Relaxed surfaces of ZrTa5C5 (Cm)

Miller indices refer to the conventional cell with roughly a = 5.5 Å, b = 9.5 Å, c = 5.5 Å, beta = 109.4°. A slab's termination, or an adsorbate's site, needn't be the most stable one. Unless it was free, the lattice is the bulk crystal's, which may come from another functional.

A (131) slab (25 C, 25 Ta and 5 Zr atoms), relaxed in r2SCAN with the first 11 atoms held:
55
Lattice="7.1051 0 0 2.8011 8.4719 0 0 0 24.1753" pbc="T T F"
Ta 4.978 7.782 11.997
C 2.867 1.402 12.107
Zr 7.787 2.067 12.093
C 5.629 2.838 12.094
Ta 3.604 3.474 12.07
Ta 6.287 5 12.129
C 4.235 5.648 12.051
Ta 2.129 6.438 12.096
C 7.083 7.056 12.129
C 2.797 8.442 12.101
Ta 4.936 0.684 12.178
C 5.729 2.838 7.487
C 7.029 7.043 7.482
C 2.839 8.437 7.501
C 2.838 1.377 7.553
Zr 3.529 3.456 7.605
C 8.481 4.285 7.589
Ta 5.012 0.723 7.726
Ta 7.76 2.077 7.726
Ta 6.476 4.89 7.737
Ta 9.066 6.481 7.75
Ta 5.004 7.878 7.762
C 0.712 2.121 9.805
C 3.547 3.532 9.846
Ta 1.448 4.237 9.79
Ta 2.803 1.471 9.907
Ta 5.665 2.842 9.886
C 6.379 4.895 9.851
Ta 4.223 5.614 9.92
C 2.135 6.337 9.867
Zr 7.067 7.037 9.895
C 4.886 7.793 9.853
Ta 2.823 8.453 9.854
Ta 5.687 2.827 14.244
Ta 7.053 0.028 14.344
C 4.979 0.708 14.33
Ta 2.854 1.445 14.301
C 3.516 3.503 14.34
C 6.401 4.941 14.343
Zr 4.224 5.647 14.301
C 9.151 6.366 14.331
Ta 7.106 7.051 14.299
C 0.711 2.114 14.371
Ta 8.476 4.225 14.383
Ta 6.391 5.061 16.437
Ta 2.155 6.377 16.447
Ta 0.816 2.023 16.457
Ta 3.399 3.6 16.454
Ta 4.908 7.746 16.478
Zr 4.921 0.641 16.577
C 8.461 4.221 16.606
C 7.063 7.019 16.645
C 0.04 0.018 16.696
C 2.802 1.455 16.67
C 4.249 5.602 16.732

A (10-1) slab (25 C, 25 Ta and 5 Zr atoms), relaxed in r2SCAN with the first 11 atoms held:
55
Lattice="6.3554 0 0 0 9.5472 0 0 0 24.0662" pbc="T T F"
Zr 6.353 0 11.961
C 1.621 1.606 12.016
C 4.735 1.621 12.016
Ta 3.218 3.106 11.984
Ta 6.311 3.089 12.044
C 4.775 4.774 11.986
Ta 3.218 6.442 11.984
Ta 6.311 6.458 12.044
C 1.621 7.941 12.016
C 4.735 7.926 12.016
Ta 3.178 0 12.105
C 4.805 1.693 7.432
C 1.603 4.774 7.442
C 4.805 7.854 7.432
C 1.553 1.642 7.509
C 1.553 7.905 7.509
Zr 3.2 0 7.55
Ta 6.338 0 7.676
Ta 0.071 3.127 7.683
Ta 3.107 3.087 7.696
Ta 0.071 6.42 7.683
Ta 3.107 6.46 7.696
C 0.017 0 9.746
Ta 1.561 1.644 9.846
Ta 4.778 1.619 9.783
C 6.323 3.127 9.791
C 3.209 3.157 9.785
Zr 1.591 4.774 9.795
C 3.209 6.39 9.785
C 6.323 6.42 9.791
Ta 1.561 7.903 9.846
Ta 4.778 7.928 9.783
Ta 4.771 4.774 9.888
C 3.18 0 14.241
Ta 1.625 1.614 14.187
Ta 4.744 1.623 14.249
C 3.143 3.138 14.247
C 0.033 3.158 14.243
Zr 4.763 4.774 14.172
C 0.033 6.389 14.243
C 3.143 6.409 14.247
Ta 1.625 7.933 14.187
Ta 4.744 7.924 14.249
Ta 1.581 4.774 14.28
Ta 6.328 0 16.237
Ta 0.073 3.093 16.322
Ta 3.089 3.109 16.345
Ta 3.089 6.439 16.345
Ta 0.073 6.454 16.322
Zr 3.195 0 16.47
C 1.552 1.64 16.51
C 1.589 4.774 16.548
C 1.552 7.907 16.51
C 4.795 1.697 16.576
C 4.795 7.85 16.576

A (131) slab (20 C, 20 Ta and 4 Zr atoms), relaxed in RPBE with the first 22 atoms held:
44
Lattice="7.1571 0 0 2.8248 8.5357 0 0 0 21.982" pbc="T T F"
C 5.768 2.856 6.224
C 7.089 7.1 6.196
C 2.858 8.504 6.229
C 2.869 1.382 6.299
C 8.552 4.316 6.304
Ta 5.054 0.72 6.442
Zr 3.56 3.471 6.377
Ta 7.807 2.089 6.466
Ta 6.526 4.93 6.468
Ta 9.14 6.522 6.485
Ta 5.053 7.933 6.495
Ta 1.457 4.284 8.515
C 0.706 2.134 8.576
Ta 5.746 2.932 8.617
C 3.576 3.552 8.649
C 6.418 4.95 8.622
C 2.152 6.39 8.627
Zr 7.108 7.056 8.614
C 4.94 7.836 8.613
Ta 2.899 8.477 8.59
Ta 2.772 1.481 8.65
Ta 4.237 5.666 8.702
Zr 7.848 2.123 10.831
Ta 3.6 3.544 10.821
Ta 2.136 6.437 10.825
Ta 4.994 7.825 10.778
Ta 4.978 0.695 10.904
C 2.888 1.421 10.864
C 5.659 2.855 10.851
Ta 6.369 5.004 10.86
C 4.278 5.689 10.868
C 7.135 7.104 10.906
C 9.965 8.509 10.854
Ta 7.022 0.066 12.986
Ta 2.876 1.542 12.97
Ta 5.778 2.866 12.981
Ta 8.543 4.247 13.032
Ta 7.245 7.013 12.998
C 4.961 0.693 13.148
Zr 4.219 5.618 13.106
C 3.553 3.516 13.182
C 6.464 4.992 13.246
C 9.246 6.439 13.223
C 0.719 2.087 13.279

A (131) slab (20 C, 20 Ta and 4 Zr atoms), relaxed in RPBE with the first 22 atoms held:
44
Lattice="7.1571 0 0 2.8248 8.5357 0 0 0 21.982" pbc="T T F"
C 0.722 2.092 6.166
C 6.46 4.995 6.212
C 9.243 6.439 6.231
C 4.959 0.695 6.281
C 3.548 3.52 6.281
Ta 7.021 0.069 6.448
Ta 8.543 4.25 6.425
Zr 4.212 5.622 6.371
Ta 2.875 1.544 6.471
Ta 5.783 2.873 6.465
Ta 7.24 7.016 6.455
Ta 4.972 0.688 8.515
C 2.888 1.412 8.59
Zr 7.843 2.078 8.603
C 5.675 2.858 8.604
Ta 3.634 3.499 8.627
Ta 6.332 5.039 8.567
C 4.266 5.692 8.641
Ta 2.149 6.489 8.6
C 7.136 7.11 8.569
C 2.821 8.508 8.596
Ta 5.017 7.842 8.702
Ta 2.829 1.476 10.791
Ta 5.725 2.872 10.814
C 3.576 3.557 10.849
C 6.429 4.935 10.836
Ta 4.254 5.657 10.782
C 2.154 6.386 10.84
Zr 7.121 7.09 10.809
Ta 2.845 8.511 10.834
C 0.721 2.133 10.89
Ta 1.462 4.273 10.902
C 4.93 7.849 10.86
Ta 5.052 0.723 13.014
Ta 7.812 2.091 12.983
Ta 6.527 4.926 12.968
Ta 9.135 6.525 12.961
Ta 5.045 7.937 12.956
Zr 3.559 3.473 13.093
C 8.552 4.315 13.126
C 2.866 1.385 13.164
C 5.773 2.857 13.235
C 7.084 7.097 13.247
C 2.855 8.504 13.225

A (131) slab with H added as an adsorbate (20 C, 1 H, 20 Ta and 4 Zr atoms), relaxed in RPBE with the first 22 atoms held:
45
Lattice="7.1571 0 0 2.8248 8.5357 0 0 0 21.982" pbc="T T F"
C 0.722 2.092 6.166
C 6.46 4.995 6.212
C 9.243 6.439 6.231
C 4.959 0.695 6.281
C 3.548 3.52 6.281
Ta 7.021 0.069 6.448
Ta 8.543 4.25 6.425
Zr 4.212 5.622 6.371
Ta 2.875 1.544 6.471
Ta 5.783 2.873 6.465
Ta 7.24 7.016 6.455
Ta 4.972 0.688 8.515
C 2.888 1.412 8.59
Zr 7.843 2.078 8.603
C 5.675 2.858 8.604
Ta 3.634 3.499 8.627
Ta 6.332 5.039 8.567
C 4.266 5.692 8.641
Ta 2.149 6.489 8.6
C 7.136 7.11 8.569
C 2.821 8.508 8.596
Ta 5.017 7.842 8.702
Ta 2.832 1.472 10.797
Ta 5.725 2.872 10.81
C 6.429 4.933 10.842
Ta 4.251 5.66 10.768
C 2.155 6.384 10.839
Zr 7.123 7.087 10.811
Ta 2.851 8.511 10.832
C 0.721 2.131 10.892
C 3.576 3.555 10.852
Ta 1.462 4.266 10.896
C 4.931 7.846 10.859
Ta 5.043 0.719 13.02
Ta 7.813 2.085 12.983
Ta 6.54 4.922 12.972
H 4.151 5.804 13.049
Ta 9.144 6.522 12.958
Ta 5.045 7.936 12.958
Zr 3.557 3.468 13.089
C 8.552 4.308 13.118
C 2.864 1.384 13.178
C 5.775 2.855 13.236
C 2.847 8.511 13.22
C 7.084 7.095 13.254

A (131) slab with H added as an adsorbate (20 C, 1 H, 20 Ta and 4 Zr atoms), relaxed in RPBE with the first 22 atoms held:
45
Lattice="7.1571 0 0 2.8248 8.5357 0 0 0 21.982" pbc="T T F"
C 5.768 2.856 6.224
C 7.089 7.1 6.196
C 2.858 8.504 6.229
C 2.869 1.382 6.299
C 8.552 4.316 6.304
Ta 5.054 0.72 6.442
Zr 3.56 3.471 6.377
Ta 7.807 2.089 6.466
Ta 6.526 4.93 6.468
Ta 9.14 6.522 6.485
Ta 5.053 7.933 6.495
Ta 1.457 4.284 8.515
C 0.706 2.134 8.576
Ta 5.746 2.932 8.617
C 3.576 3.552 8.649
C 6.418 4.95 8.622
C 2.152 6.39 8.627
Zr 7.108 7.056 8.614
C 4.94 7.836 8.613
Ta 2.899 8.477 8.59
Ta 2.772 1.481 8.65
Ta 4.237 5.666 8.702
Zr 7.848 2.128 10.827
Ta 3.598 3.548 10.824
Ta 2.137 6.439 10.82
Ta 4.994 7.824 10.763
Ta 4.976 0.697 10.908
C 2.888 1.421 10.869
C 5.658 2.856 10.856
Ta 6.366 5.006 10.861
C 4.276 5.69 10.866
C 7.135 7.104 10.909
C 9.966 8.513 10.856
Ta 7.032 0.071 12.985
Ta 2.876 1.552 12.975
Ta 5.769 2.865 12.982
Ta 8.544 4.245 13.042
Ta 7.264 7.014 13
H 4.843 7.926 13.037
Zr 4.214 5.618 13.1
C 4.955 0.695 13.152
C 3.552 3.517 13.201
C 6.469 4.995 13.246
C 9.247 6.432 13.222
C 0.714 2.101 13.277

A (131) slab with H added as an adsorbate (20 C, 1 H, 20 Ta and 4 Zr atoms), relaxed in RPBE with the first 22 atoms held:
45
Lattice="7.1571 0 0 2.8248 8.5357 0 0 0 21.982" pbc="T T F"
C 5.768 2.856 6.224
C 7.089 7.1 6.196
C 2.858 8.504 6.229
C 2.869 1.382 6.299
C 8.552 4.316 6.304
Ta 5.054 0.72 6.442
Zr 3.56 3.471 6.377
Ta 7.807 2.089 6.466
Ta 6.526 4.93 6.468
Ta 9.14 6.522 6.485
Ta 5.053 7.933 6.495
Ta 1.457 4.284 8.515
C 0.706 2.134 8.576
Ta 5.746 2.932 8.617
C 3.576 3.552 8.649
C 6.418 4.95 8.622
C 2.152 6.39 8.627
Zr 7.108 7.056 8.614
C 4.94 7.836 8.613
Ta 2.899 8.477 8.59
Ta 2.772 1.481 8.65
Ta 4.237 5.666 8.702
Zr 7.844 2.115 10.833
Ta 3.597 3.549 10.826
Ta 2.137 6.445 10.821
Ta 5.001 7.825 10.754
Ta 4.972 0.696 10.911
C 2.887 1.424 10.876
C 5.655 2.854 10.855
Ta 6.354 5.004 10.861
C 4.272 5.695 10.869
C 7.136 7.101 10.901
C 9.971 8.508 10.87
Ta 7.059 0.044 13.028
Ta 2.872 1.566 12.983
Ta 5.764 2.856 12.985
Ta 8.518 4.242 13.027
Ta 7.244 7.017 12.988
Zr 4.205 5.661 13.12
C 4.95 0.695 13.162
C 3.55 3.523 13.186
C 6.455 4.997 13.24
C 9.192 6.398 13.17
C 0.713 2.105 13.276
H 4.23 7.74 13.945

A (10-1) slab (20 C, 20 Ta and 4 Zr atoms), relaxed in RPBE with the first 22 atoms held:
44
Lattice="6.402 0 0 0 9.6152 0 0 0 21.8959" pbc="T T F"
Zr 1.598 4.808 9.748
C 0.008 0 9.78
Ta 1.553 1.698 9.837
Ta 4.844 1.682 9.775
C 3.232 3.19 9.808
C 6.372 3.179 9.808
C 3.232 6.425 9.808
C 6.372 6.436 9.808
Ta 1.553 7.917 9.837
Ta 4.844 7.934 9.775
Ta 4.803 4.808 9.9
Zr 6.4 0 11.995
Ta 3.244 3.126 12.023
C 4.81 4.808 12.028
Ta 3.244 6.489 12.023
Ta 3.203 0 12.148
C 1.632 1.618 12.055
C 4.771 1.629 12.056
Ta 6.355 3.109 12.085
Ta 6.355 6.506 12.085
C 1.632 7.997 12.055
C 4.771 7.987 12.056
C 4.84 1.7 7.427
C 1.622 4.808 7.401
C 4.84 7.915 7.427
C 1.569 1.646 7.492
C 1.569 7.969 7.492
Zr 3.225 0 7.552
Ta 6.392 0 7.683
Ta 0.08 3.148 7.66
Ta 3.132 3.104 7.69
Ta 0.08 6.468 7.66
Ta 3.132 6.512 7.69
Ta 1.578 4.808 14.082
Ta 1.672 1.697 14.163
Ta 4.713 1.678 14.191
Ta 1.672 7.919 14.163
Ta 4.713 7.937 14.191
Zr 4.817 4.808 14.272
C 3.195 0 14.409
C 0.029 3.105 14.416
C 3.163 3.163 14.357
C 0.029 6.51 14.416
C 3.163 6.452 14.357

A (10-1) slab (20 C, 20 Ta and 4 Zr atoms), relaxed in RPBE with the first 22 atoms held:
44
Lattice="6.402 0 0 0 9.6152 0 0 0 21.8959" pbc="T T F"
C 1.569 1.646 6.242
C 4.84 1.7 6.177
C 1.622 4.808 6.151
C 4.84 7.915 6.177
C 1.569 7.969 6.242
Zr 3.225 0 6.302
Ta 6.392 0 6.433
Ta 0.08 3.148 6.41
Ta 3.132 3.104 6.44
Ta 0.08 6.468 6.41
Ta 3.132 6.512 6.44
C 0.008 0 8.53
Ta 4.844 1.682 8.525
Zr 1.598 4.808 8.498
Ta 4.844 7.934 8.525
Ta 1.553 1.698 8.587
C 3.232 3.19 8.558
C 6.372 3.179 8.558
C 3.232 6.425 8.558
C 6.372 6.436 8.558
Ta 1.553 7.917 8.587
Ta 4.803 4.808 8.65
Zr 6.396 0 10.721
Ta 3.231 3.193 10.737
Ta 3.231 6.422 10.737
Ta 3.201 0 10.806
C 1.637 1.625 10.788
C 4.772 1.648 10.776
Ta 6.377 3.184 10.789
C 4.807 4.808 10.796
Ta 6.377 6.431 10.789
C 1.637 7.99 10.788
C 4.772 7.967 10.776
Ta 1.579 4.808 12.824
Ta 1.677 1.699 12.874
Ta 4.714 1.683 12.89
Ta 1.677 7.916 12.874
Ta 4.714 7.932 12.89
Zr 4.82 4.808 13.028
C 3.201 0 13.093
C 0.031 3.102 13.146
C 3.167 3.163 13.085
C 0.031 6.514 13.146
C 3.167 6.452 13.085

A (10-1) slab (20 C, 20 Ta and 4 Zr atoms), relaxed in RPBE with the first 22 atoms held:
44
Lattice="6.402 0 0 0 9.6152 0 0 0 21.8959" pbc="T T F"
C 3.195 0 6.237
C 0.029 3.105 6.23
C 0.029 6.51 6.23
C 3.163 3.163 6.289
C 3.163 6.452 6.289
Zr 4.817 4.808 6.374
Ta 1.672 1.697 6.483
Ta 4.713 1.678 6.455
Ta 1.672 7.919 6.483
Ta 4.713 7.937 6.455
Ta 1.578 4.808 6.564
Ta 3.203 0 8.498
C 1.632 1.618 8.59
C 4.771 1.629 8.59
Ta 3.244 3.126 8.623
Ta 6.355 3.109 8.561
C 4.81 4.808 8.618
Ta 3.244 6.489 8.623
Ta 6.355 6.506 8.561
C 1.632 7.997 8.59
C 4.771 7.987 8.59
Zr 6.4 0 8.65
Ta 4.813 4.808 10.727
Ta 1.576 1.64 10.775
Ta 4.808 1.615 10.819
C 6.369 3.146 10.806
C 3.226 3.182 10.829
Zr 1.597 4.808 10.786
C 3.226 6.433 10.829
C 6.369 6.469 10.806
Ta 1.576 7.975 10.775
Ta 4.808 8 10.819
C 0.004 0 10.869
Ta 0.073 3.143 12.93
Ta 3.124 3.104 12.92
Ta 0.073 6.472 12.93
Ta 3.124 6.511 12.92
Ta 6.385 0 12.956
Zr 3.22 0 13.096
C 1.562 1.647 13.131
C 1.562 7.968 13.131
C 4.834 1.703 13.2
C 1.61 4.808 13.172
C 4.834 7.912 13.2

A (10-1) slab with H added as an adsorbate (20 C, 1 H, 20 Ta and 4 Zr atoms), relaxed in RPBE with the first 22 atoms held:
45
Lattice="6.402 0 0 0 9.6152 0 0 0 21.8959" pbc="T T F"
C 1.569 1.646 6.242
C 4.84 1.7 6.177
C 1.622 4.808 6.151
C 4.84 7.915 6.177
C 1.569 7.969 6.242
Zr 3.225 0 6.302
Ta 6.392 0 6.433
Ta 0.08 3.148 6.41
Ta 3.132 3.104 6.44
Ta 0.08 6.468 6.41
Ta 3.132 6.512 6.44
C 0.008 0 8.53
Ta 4.844 1.682 8.525
Zr 1.598 4.808 8.498
Ta 4.844 7.934 8.525
Ta 1.553 1.698 8.587
C 3.232 3.19 8.558
C 6.372 3.179 8.558
C 3.232 6.425 8.558
C 6.372 6.436 8.558
Ta 1.553 7.917 8.587
Ta 4.803 4.808 8.65
Zr 6.394 0 10.718
Ta 3.235 3.19 10.739
Ta 3.235 6.425 10.739
Ta 3.196 0 10.803
C 1.638 1.623 10.791
C 4.773 1.647 10.777
Ta 6.378 3.187 10.787
C 4.804 4.808 10.8
Ta 6.378 6.429 10.787
C 1.638 7.992 10.791
C 4.773 7.968 10.777
Ta 1.571 4.808 12.829
Ta 1.678 1.707 12.874
Ta 4.724 1.668 12.887
Ta 1.678 7.908 12.874
Ta 4.724 7.947 12.887
H 6.222 0 13.042
Zr 4.812 4.808 13.028
C 3.178 0 13.091
C 0.032 3.11 13.142
C 3.162 3.171 13.081
C 3.162 6.444 13.081
C 0.032 6.505 13.142

A (10-1) slab with H added as an adsorbate (20 C, 1 H, 20 Ta and 4 Zr atoms), relaxed in RPBE with the first 22 atoms held:
45
Lattice="6.402 0 0 0 9.6152 0 0 0 21.8959" pbc="T T F"
C 3.195 0 6.237
C 0.029 3.105 6.23
C 0.029 6.51 6.23
C 3.163 3.163 6.289
C 3.163 6.452 6.289
Zr 4.817 4.808 6.374
Ta 1.672 1.697 6.483
Ta 4.713 1.678 6.455
Ta 1.672 7.919 6.483
Ta 4.713 7.937 6.455
Ta 1.578 4.808 6.564
Ta 3.203 0 8.498
C 1.632 1.618 8.59
C 4.771 1.629 8.59
Ta 3.244 3.126 8.623
Ta 6.355 3.109 8.561
C 4.81 4.808 8.618
Ta 3.244 6.489 8.623
Ta 6.355 6.506 8.561
C 1.632 7.997 8.59
C 4.771 7.987 8.59
Zr 6.4 0 8.65
Ta 4.82 4.809 10.717
Ta 1.568 1.647 10.774
Ta 4.818 1.621 10.822
C 6.367 3.15 10.82
C 3.225 3.18 10.826
Zr 1.6 4.809 10.79
C 3.225 6.438 10.826
C 6.367 6.468 10.821
Ta 1.568 7.971 10.774
Ta 4.818 7.997 10.823
C 0.004 0.002 10.873
Ta 3.118 3.082 12.909
Ta 3.117 6.535 12.909
Ta 6.39 0.003 12.957
Ta 0.048 3.205 12.964
Ta 0.047 6.413 12.965
Zr 3.228 0.002 13.121
C 1.552 1.647 13.122
C 1.729 4.809 13.138
C 1.552 7.972 13.122
C 4.829 1.699 13.201
C 4.83 7.92 13.201
H 5.666 4.81 13.899

A (10-1) slab with H added as an adsorbate (20 C, 1 H, 20 Ta and 4 Zr atoms), relaxed in RPBE with the first 22 atoms held:
45
Lattice="6.402 0 0 0 9.6152 0 0 0 21.8959" pbc="T T F"
C 3.195 0 6.237
C 0.029 3.105 6.23
C 0.029 6.51 6.23
C 3.163 3.163 6.289
C 3.163 6.452 6.289
Zr 4.817 4.808 6.374
Ta 1.672 1.697 6.483
Ta 4.713 1.678 6.455
Ta 1.672 7.919 6.483
Ta 4.713 7.937 6.455
Ta 1.578 4.808 6.564
Ta 3.203 0 8.498
C 1.632 1.618 8.59
C 4.771 1.629 8.59
Ta 3.244 3.126 8.623
Ta 6.355 3.109 8.561
C 4.81 4.808 8.618
Ta 3.244 6.489 8.623
Ta 6.355 6.506 8.561
C 1.632 7.997 8.59
C 4.771 7.987 8.59
Zr 6.4 0 8.65
Ta 4.809 4.808 10.72
Ta 1.574 1.645 10.779
Ta 4.808 1.616 10.815
C 6.366 3.15 10.809
C 3.225 3.186 10.832
Zr 1.595 4.808 10.787
C 3.225 6.43 10.832
C 6.366 6.466 10.809
Ta 1.574 7.97 10.779
Ta 4.808 7.999 10.815
C 0.006 0 10.873
Ta 0.063 3.147 12.928
Ta 3.126 3.104 12.922
Ta 0.063 6.468 12.928
Ta 3.126 6.511 12.922
Ta 6.389 0 12.956
Zr 3.22 0 13.09
C 1.564 1.64 13.131
H 4.836 4.807 13.065
C 1.564 7.975 13.131
C 4.833 1.694 13.193
C 1.614 4.808 13.167
C 4.833 7.922 13.193
